Relaxed structures: amorphous Co50Fe40Hf10

A learned potential made each cell by melting and quenching, and DFT then relaxed it at 0 K.

A cell of the glass, with its volume free (Co50Fe40Hf10), relaxed in r2SCAN:
100
Lattice="10.7371 0 0 0 10.7371 0 0 0 10.7371" pbc="T T T"
Co 10.221 1.503 0.005
Fe 2.701 9.309 0.214
Co 2.485 5.023 0.264
Co 0.02 5.382 0.458
Fe 1.319 7.394 0.482
Fe 9.591 8.137 0.495
Fe 8.556 5.975 0.647
Co 8.718 10.52 0.6
Fe 7.786 2.178 0.793
Fe 1.177 2.829 0.824
Co 6.185 6.688 0.835
Co 3.868 7.17 0.832
Fe 7.234 8.752 0.836
Fe 4.757 4.568 0.962
Fe 4.848 9.848 1.295
Co 9.651 3.366 1.689
Hf 0.57 10.195 1.742
Co 2.946 0.772 1.784
Fe 7.083 4.483 1.83
Fe 5.209 1.839 1.858
Co 3.082 3.33 2.214
Co 6.933 0.162 2.428
Co 9.333 1.152 2.387
Co 0.945 4.618 2.504
Fe 2.913 5.784 2.539
Co 10.645 7.269 2.451
Fe 7.835 6.955 2.747
Fe 5.204 6.452 2.94
Hf 2.904 8.488 2.932
Fe 6.034 8.598 2.881
Fe 9.539 5.212 3.026
Fe 8.776 9.267 2.985
Fe 1.095 2.141 3.112
Co 7.424 2.574 3.175
Co 4.623 10.577 3.505
Hf 5.052 4.082 3.846
Fe 3.54 1.835 4.056
Co 2.104 10.686 4.104
Fe 10.482 0.282 4.232
Co 7.604 4.711 4.184
Co 0.395 8.786 4.157
Fe 9.649 2.748 4.329
Fe 2.394 4.175 4.436
Fe 8.189 0.728 4.453
Co 1.183 6.544 4.479
Co 5.91 1.604 4.741
Co 9.376 6.936 4.729
Co 3.507 6.415 4.834
Fe 6.552 9.843 4.815
Co 4.721 8.411 4.904
Co 0.074 4.534 5.039
Hf 6.648 6.91 5.324
Fe 8.896 9.23 5.514
Co 2.435 8.577 5.648
Hf 1.375 1.999 5.794
Co 7.956 2.631 6.021
Co 3.989 3.025 6.081
Hf 4.189 10.67 6.146
Co 6.201 4.199 6.155
Co 0.854 10.28 6.181
Fe 8.47 5.149 6.317
Co 9.665 1.057 6.404
Fe 0.201 8.054 6.411
Co 7.346 0.241 6.688
Co 4.237 5.332 6.704
Fe 1.787 4.419 6.825
Co 10.576 5.88 6.89
Co 2.092 6.728 7.15
Co 6.442 8.825 7.126
Co 5.934 2.056 7.209
Fe 4.313 7.661 7.165
Co 8.616 7.524 7.298
Fe 10.068 3.446 7.419
Fe 9.73 9.768 7.731
Co 6.473 6.071 7.833
Co 7.629 3.689 8.133
Fe 0.372 1.062 8.331
Hf 3.307 1.894 8.28
Hf 2.059 9.406 8.312
Fe 5.212 3.957 8.359
Co 5.692 0.146 8.458
Co 3.047 4.653 8.717
Fe 8.974 5.599 8.795
Hf 8.329 1.278 8.86
Fe 10.531 7.604 8.941
Co 0.765 5.394 9.018
Co 1.121 3.098 9.183
Co 7.961 9.379 9.238
Co 2.773 7.089 9.324
Fe 4.853 5.967 9.624
Co 7.416 7.174 9.58
Hf 5.153 8.645 9.58
Fe 10.578 9.917 9.916
Fe 5.764 2.409 10.025
Fe 9.542 3.623 10.017
Co 6.877 4.58 10.171
Fe 4.143 0.437 10.253
Co 1.8 0.783 10.316
Co 6.5 0.213 10.709
Co 3.445 2.771 10.672

A cell of the glass, with its volume free (Co50Fe40Hf10), relaxed in r2SCAN:
100
Lattice="10.7358 0 0 0 10.7358 0 0 0 10.7358" pbc="T T T"
Fe 10.453 0.388 0.007
Fe 5.192 7.647 0.013
Fe 5.39 3.335 0.081
Co 3.778 9.681 0.438
Hf 8.229 3.145 0.487
Fe 7.938 0.23 0.633
Fe 4.079 5.444 0.594
Fe 10.555 4.738 0.925
Co 2.004 0.454 0.997
Co 3.622 1.933 1.102
Fe 2.354 3.926 1.081
Co 1.556 6.285 1.102
Fe 7.527 8.167 1.093
Fe 5.577 0.68 1.221
Co 10.072 7.491 1.326
Fe 1.306 8.904 1.252
Fe 0.478 2.466 1.44
Co 3.457 7.629 1.643
Fe 8.307 5.924 1.794
Co 9.542 9.68 1.848
Co 6.603 4.343 2.103
Co 5.67 6.532 2.068
Co 5.445 9.093 2.1
Fe 9.234 1.343 2.386
Co 4.614 3.401 2.545
Co 7.015 1.986 2.583
Co 0.602 0.307 2.711
Co 9.364 3.753 2.72
Co 3.47 5.51 2.93
Fe 7.344 10.148 2.98
Co 10.427 6.037 3.109
Co 1.33 4.265 3.24
Hf 3.03 9.824 3.232
Fe 2.499 1.975 3.293
Fe 1.816 7.079 3.362
Fe 4.973 1.205 3.599
Co 9.006 8.025 3.56
Co 0.396 8.914 3.647
Fe 6.792 7.668 3.759
Co 0.198 2.32 4.011
Co 7.901 5.054 4.033
Co 4.332 7.611 3.957
Co 5.633 5.54 4.197
Fe 9.383 10.644 4.241
Fe 6.432 3.244 4.523
Fe 5.5 9.674 4.598
Co 8.666 2.471 4.678
Fe 3.863 3.919 4.658
Co 10.035 4.566 4.888
Fe 7.055 0.816 5.112
Co 10.608 6.944 5.276
Co 3.468 0.331 5.499
Fe 1.897 8.121 5.49
Co 7.722 9.261 5.489
Hf 0.977 0.344 5.574
Co 2.23 2.575 5.557
Co 8.31 6.623 5.6
Co 3.985 6.177 5.774
Fe 4.816 2.153 5.941
Hf 1.587 5.204 5.889
Fe 10.043 9.037 5.932
Co 3.947 8.913 6.14
Co 10.465 2.773 6.326
Co 8.225 4.182 6.378
Fe 5.85 4.519 6.488
Hf 6.055 7.583 6.6
Fe 9.168 0.722 6.668
Fe 7.236 2.225 7.082
Co 3.533 4.057 7.175
Co 10.041 5.467 7.279
Hf 5.442 0.026 7.367
Fe 2.077 9.522 7.455
Co 2.992 7.058 7.583
Fe 0.653 7.397 7.639
Fe 8.918 7.698 7.601
Fe 2.906 1.433 7.685
Co 1.441 3.255 7.844
Fe 7.811 9.744 7.866
Co 7.538 5.782 7.969
Co 0.513 1.049 8.225
Co 5.079 2.695 8.254
Fe 10.343 9.751 8.294
Hf 9.739 3.264 8.712
Fe 4.266 8.791 8.73
Hf 4.848 5.66 8.792
Co 7.132 3.787 8.917
Co 8.723 0.756 9.12
Co 6.935 7.753 9.187
Hf 1.582 5.319 9.313
Fe 6.588 1.497 9.588
Co 3.329 3.403 9.59
Fe 1.944 10.232 9.648
Fe 4.134 0.875 9.76
Hf 9.208 6.252 9.907
Co 0.486 8.21 9.882
Co 1.532 2.117 10.035
Co 2.757 7.631 10.039
Co 8.921 9.039 10.127
Fe 6.186 9.854 10.051
Co 6.715 5.631 10.68

A cell of the glass, with its volume free (Co50Fe40Hf10), relaxed in r2SCAN:
100
Lattice="10.7301 0 0 0 10.7301 0 0 0 10.7301" pbc="T T T"
Co 4.709 5.144 0.037
Co 6.153 7.518 0.071
Hf 10.458 5.004 0.265
Co 8.041 3.034 0.521
Fe 2.431 0.02 0.718
Co 2.413 5.951 0.843
Fe 2.433 8.38 0.794
Fe 4.831 9.643 0.819
Co 8.681 0.803 1.036
Hf 2.309 3.087 1.013
Co 0.323 7.371 1.263
Co 8.636 6.834 1.367
Fe 9.376 9.15 1.412
Co 4.329 1.202 1.545
Fe 5.695 3.332 1.472
Co 0.215 0.924 1.576
Fe 4.425 7.341 1.678
Co 6.279 5.785 1.872
Co 6.618 0.294 1.976
Co 10.315 3.103 2.1
Fe 0.822 9.539 2.229
Co 8.195 4.55 2.252
Co 3.945 5.088 2.376
Hf 7.034 8.544 2.538
Co 1.435 4.768 2.749
Co 3.151 9.61 2.812
Co 2.269 1.044 2.898
Co 10.099 5.714 3.036
Hf 8.01 2.129 3.282
Co 3.671 3 3.264
Hf 2.106 7.17 3.418
Co 9.343 10.332 3.426
Co 10.099 7.96 3.51
Co 5.16 10.059 3.544
Fe 5.363 1.592 3.749
Fe 7.688 6.255 3.842
Co 5.074 6.602 3.816
Fe 0.192 1.256 4.018
Fe 5.782 4.23 4.022
Fe 10.089 3.716 4.325
Fe 1.689 3.137 4.407
Fe 1.299 9.664 4.458
Co 3.183 5.048 4.7
Co 7.39 10.563 4.682
Co 6.064 8.255 4.962
Co 8.508 8.3 4.993
Fe 3.8 8.725 5.112
Hf 2.977 0.839 5.308
Fe 7.936 4.198 5.348
Co 0.915 5.41 5.275
Co 9.096 1.889 5.631
Co 6.504 2.164 5.621
Co 9.409 5.995 5.56
Co 0.384 7.676 5.718
Fe 4.18 3.199 5.82
Co 4.746 6.047 6.036
Fe 5.469 10.573 6
Hf 10.011 10.168 6.178
Co 0.765 2.073 6.329
Fe 7.029 6.614 6.32
Fe 2.051 9.16 6.643
Fe 10.045 3.897 6.813
Fe 6.085 4.303 6.839
Fe 7.27 9.048 6.799
Co 2.021 4.158 6.85
Fe 7.619 0.566 7.1
Co 4.903 8.143 7.245
Hf 2.632 6.707 7.326
Co 9.178 7.622 7.26
Fe 7.864 2.842 7.476
Co 3.728 10.538 7.481
Fe 1.412 0.38 7.871
Fe 5.371 1.812 7.868
Co 2.954 2.245 7.874
Fe 8.176 5.359 7.947
Fe 0.069 5.844 8.026
Co 9.921 1.476 8.079
Co 4.155 4.348 8.119
Co 0.408 8.496 8.126
Fe 5.609 6.1 8.53
Co 8.733 9.701 8.556
Co 0.727 3.337 8.695
Fe 7.368 7.614 8.836
Hf 5.788 9.895 8.926
Co 9.096 3.692 9.184
Fe 2.718 9.257 9.214
Fe 6.432 3.607 9.345
Fe 8.017 1.215 9.444
Fe 2.337 4.855 9.468
Co 3.819 0.715 9.737
Co 1.585 1.499 9.848
Fe 1.288 7.149 9.767
Fe 3.933 7.279 9.878
Fe 9.485 7.482 9.874
Co 4.211 2.914 10.006
Hf 0.019 10.097 10.149
Co 10.245 2.253 10.544
Fe 7.481 5.443 10.49
Co 6.053 1.296 10.65
Fe 7.637 9.58 10.69

A cell of the glass, with its volume free (Co50Fe40Hf10), relaxed in r2SCAN:
100
Lattice="10.7297 0 0 0 10.7297 0 0 0 10.7297" pbc="T T T"
Fe 6.626 2.195 0.076
Fe 0.468 6.784 0.052
Co 4.349 8.406 0.091
Co 5.755 10.726 0.087
Co 2.027 0.194 0.392
Hf 7.128 4.867 0.448
Fe 9.046 2.717 0.455
Fe 1.006 2.279 0.589
Co 0.562 4.566 0.618
Hf 7.377 8.788 0.554
Fe 2.842 6.41 0.963
Hf 10.157 10.676 1.068
Co 1.408 8.826 1.22
Fe 4.585 4.071 1.424
Fe 3.902 10.387 1.398
Fe 5.371 6.805 1.494
Co 7.754 0.602 1.561
Co 9.813 7.942 1.614
Co 9.535 5.535 1.74
Fe 2.99 2.11 2.055
Fe 2.111 4.309 2.35
Hf 5.644 1.655 2.47
Fe 10.459 3.117 2.513
Co 8.013 2.787 2.581
Co 1.089 6.607 2.556
Fe 7.544 6.92 2.606
Fe 5.945 9.461 2.643
Fe 1.57 0.383 2.895
Co 8.61 9.502 2.888
Hf 3.243 8.337 3.018
Co 6.139 4.871 3.074
Co 3.897 5.822 3.099
Co 9.76 0.943 3.301
Fe 0.404 9.199 3.439
Co 3.861 0.341 3.643
Co 8.476 4.8 3.687
Fe 4.069 3.297 3.941
Co 5.562 7.262 3.985
Co 0.187 4.868 4.057
Co 7.346 0.629 4.208
Hf 9.679 7.199 4.191
Fe 1.478 2.715 4.325
Fe 6.609 3.101 4.604
Fe 7.36 8.706 4.636
Fe 2.467 5.153 4.656
Fe 5.108 9.551 4.906
Hf 9.45 2.715 5.127
Co 1.472 7.197 5.096
Co 0.585 0.551 5.176
Fe 2.433 9.594 5.185
Co 5.001 5.043 5.252
Fe 7.193 6.201 5.287
Co 9.138 10.242 5.294
Co 2.924 1.182 5.523
Fe 5.391 1.151 5.632
Fe 3.919 7.485 5.75
Co 0.238 8.947 5.916
Co 9.432 5.446 6.018
Co 3.203 3.464 6.161
Fe 0.833 4.525 6.365
Co 8.69 7.923 6.434
Co 7.438 4.206 6.458
Co 7.576 1.768 6.796
Fe 6.174 7.989 6.821
Fe 7.155 10.201 6.807
Co 2.724 5.877 6.922
Co 1.173 2.309 7.024
Fe 5.439 3.071 6.992
Fe 4.269 9.978 7.062
Fe 9.873 1.04 7.234
Co 2.16 8.309 7.317
Fe 1.678 10.663 7.359
Fe 9.612 3.754 7.629
Co 3.682 1.584 7.709
Hf 5.392 5.571 7.729
Co 9.937 9.54 7.813
Hf 10.625 6.794 7.977
Co 8.03 5.963 8.078
Co 3.205 3.93 8.389
Co 5.789 1.078 8.481
Co 4.137 7.805 8.473
Fe 8.048 8.333 8.612
Fe 7.528 3.233 8.758
Fe 0.951 4.256 8.941
Co 5.898 9.401 8.92
Fe 2.434 6.256 9.208
Co 2.04 1.884 9.252
Co 10.302 2.223 9.306
Fe 3.461 10.25 9.309
Co 0.505 0.043 9.372
Hf 8.214 0.405 9.369
Co 5.203 3.47 9.528
Co 6.295 7.104 9.623
Co 1.73 8.601 9.603
Co 9.469 4.706 9.774
Co 10.022 8.793 10.042
Co 4.502 5.675 10.189
Co 8.75 6.784 10.407
Fe 4.055 1.75 10.536
Fe 2.775 3.955 10.67
